Relaxed surfaces of Cu2C3Se3 (P-1)

Miller indices refer to the conventional cell with roughly a = 4.1 Å, b = 8.6 Å, c = 8.7 Å, alpha = 63.4°, beta = 83.7°, gamma = 83.5°. A slab's termination, or an adsorbate's site, needn't be the most stable one. Unless it was free, the lattice is the bulk crystal's, which may come from another functional.

A (111) slab (12 C, 8 Cu and 12 Se atoms), relaxed in r2SCAN with the first 18 atoms held:
32
Lattice="8.9727 0 0 4.5583 7.9407 0 0 0 20.034" pbc="T T F"
Cu 9.025 1.739 8.142
Cu 11.305 5.709 8.142
C 6.848 7.088 8.245
C 5.61 5.029 8.293
C 5.632 6.422 8.384
Se 2.338 1.048 8.512
Se 3.971 4.1 8.577
Se 12.981 7.379 8.689
Cu 5.077 1.222 9.215
Cu 2.888 1.14 10.819
Se 8.515 2.923 11.345
Se 5.627 1.314 11.522
Se 8.552 6.203 11.457
C 6.892 3.881 11.65
C 6.914 5.274 11.741
C 5.675 3.215 11.789
Cu 7.912 0.623 11.892
Cu 10.191 4.594 11.892
Cu 4.158 2.154 7.304
Se 9.615 4.039 7.54
Se 6.709 2.429 7.681
Se 9.654 7.32 7.662
C 7.992 4.992 7.868
C 6.777 4.317 8.008
C 8.017 6.384 7.969
C 5.747 5.986 12.026
C 4.506 3.919 12.065
C 4.531 5.311 12.166
Se 2.869 2.983 12.372
Se 5.815 7.874 12.353
Se 11.881 6.264 12.494
Cu 3.807 0.208 12.73
